Relaxed point defects in NiSi (P213)

Each is one defect in a periodic cell, named by the atoms that it adds and removes. Nearby atoms may have rearranged, and its site needn't be the most stable one. Unless it was free, the lattice is the bulk crystal's, which may come from another functional.

Ge in place of one Ni atom (GeNi35Si36), relaxed in r2SCAN:
72
Lattice="0 -4.4644 -8.9289 -8.9289 0 4.4644 -4.4644 8.9289 0" pbc="T T T"
Si -2.615 -2.677 -7.151
Ni -4.967 2.629 -7.171
Ni -4.907 -1.802 -7.137
Ni -2.676 -0.434 -6.27
Si -4.896 0.424 -6.259
Si -4.927 -4.038 -6.233
Ni -7.142 -0.434 -6.229
Ni -7.126 4.033 -6.22
Si -4.829 4.918 -6.214
Ni -1.768 -2.674 -4.901
Ni -6.145 -2.578 -4.901
Si -3.99 -1.765 -4.887
Ni -10.677 1.801 -4.893
Ni -6.221 1.812 -4.905
Si -8.48 2.692 -4.897
Si -4.023 2.689 -4.932
Si -8.461 -1.755 -4.837
Ge -8.676 -4.188 -4.177
Si -1.79 -0.43 -4.076
Si -10.695 -0.452 -4.033
Si -6.234 -0.38 -4.011
Ni -8.459 0.496 -4.01
Ni -3.989 0.49 -4.032
Si -6.238 4.042 -4.029
Si -10.69 4.11 -4.001
Ni -8.438 4.93 -4.014
Ni -3.993 4.914 -3.974
Si -7.128 -2.681 -2.688
Ni -4.886 -1.737 -2.658
Si -7.107 1.814 -2.659
Si -2.666 1.832 -2.685
Si -11.614 1.867 -2.688
Ni -9.341 2.711 -2.689
Ni -4.903 2.69 -2.69
Si -7.127 6.266 -2.664
Ni -4.933 7.111 -2.696
Ni -9.363 -1.703 -2.609
Ni -2.725 -0.457 -1.841
Ni -7.132 -0.425 -1.763
Si -9.351 0.478 -1.814
Si -4.903 0.462 -1.811
Ni -7.11 4.011 -1.776
Ni -2.668 4.016 -1.759
Si -9.304 4.923 -1.779
Si -4.897 4.862 -1.778
Ni -11.511 4.04 -1.687
Ni -10.711 1.793 -0.482
Ni -1.832 1.762 -0.497
Ni -6.296 6.191 -0.457
Si -4.017 6.887 -0.503
Si -8.468 -1.792 -0.406
Ni -6.26 1.769 -0.428
Si -4.037 2.639 -0.438
Si -8.487 2.691 -0.441
Ni -10.68 6.259 -0.425
Si -8.517 7.134 -0.432
Ni -8.452 0.488 0.386
Si -6.509 8.392 0.446
Si -6.285 -0.444 0.451
Ni -4.103 0.477 0.474
Si -10.697 4.041 0.465
Si -6.271 4.004 0.461
Ni -3.997 4.815 0.491
Ni -8.468 4.917 0.485
Ni -9.351 2.711 1.787
Si -11.566 6.252 1.803
Si -7.138 6.253 1.833
Ni -9.374 7.15 1.803
Si -7.136 1.769 1.871
Si -9.462 0.457 2.443
Si -9.357 4.904 2.693
Ni -11.646 8.418 2.655

Ge in place of one Si atom (GeNi36Si35), relaxed in r2SCAN:
72
Lattice="0 -4.4644 -8.9289 -8.9289 0 4.4644 -4.4644 8.9289 0" pbc="T T T"
Ni -4.917 2.675 -7.153
Si -2.674 -2.672 -7.122
Si -4.897 -4.035 -6.266
Si -4.897 0.434 -6.265
Si -4.914 4.877 -6.263
Ni -7.147 -0.449 -6.243
Ni -2.69 -0.45 -6.242
Ni -7.16 4.005 -6.241
Ni -6.238 -2.678 -4.972
Ni -1.776 -2.682 -4.914
Si -8.515 -1.801 -4.914
Si -4.029 -1.804 -4.903
Ni -10.708 1.769 -4.919
Ni -6.245 1.787 -4.918
Si -8.498 2.659 -4.89
Si -4.036 2.662 -4.894
Si -10.728 4.016 -4.052
Ni -8.501 -4.038 -4.037
Si -10.733 -0.434 -4.035
Si -6.251 -0.419 -4.036
Si -1.8 -0.432 -4.031
Ni -8.472 0.441 -4.011
Ni -4.008 0.458 -4.015
Si -6.266 4.036 -4.033
Ni -8.485 4.917 -4.007
Ni -4.014 4.919 -4.018
Ge -7.121 -2.658 -2.658
Ni -9.435 -1.775 -2.679
Ni -4.856 -1.75 -2.692
Si -11.589 1.788 -2.67
Si -7.133 1.809 -2.669
Si -2.666 1.8 -2.663
Ni -9.38 2.688 -2.682
Ni -4.917 2.686 -2.684
Si -7.12 6.262 -2.668
Ni -4.918 7.15 -2.678
Ni -7.155 -0.392 -1.754
Ni -2.674 -0.448 -1.776
Si -9.368 0.434 -1.803
Si -4.892 0.438 -1.796
Ni -11.609 3.958 -1.772
Ni -7.141 4.015 -1.782
Ni -2.686 4.012 -1.781
Si -9.348 4.897 -1.787
Si -4.894 4.898 -1.802
Ni -6.239 1.793 -0.453
Ni -1.789 1.773 -0.451
Ni -6.245 6.242 -0.454
Si -8.498 -1.787 -0.42
Ni -10.707 1.775 -0.448
Si -8.494 2.667 -0.436
Si -4.03 2.664 -0.434
Ni -10.682 6.24 -0.393
Si -8.492 7.132 -0.428
Si -4.029 7.122 -0.436
Si -6.259 -0.426 0.436
Si -10.732 4.028 0.433
Si -6.264 4.032 0.432
Si -6.27 8.489 0.437
Ni -8.481 0.458 0.454
Ni -4.012 0.452 0.454
Ni -8.472 4.915 0.456
Ni -4.016 4.914 0.451
Si -7.132 1.806 1.787
Ni -9.384 2.688 1.772
Ni -4.914 2.687 1.775
Si -11.596 6.262 1.806
Si -7.128 6.261 1.8
Ni -9.377 7.149 1.792
Ni -7.155 -0.451 2.675
Si -9.366 0.437 2.659
Si -9.359 4.895 2.666
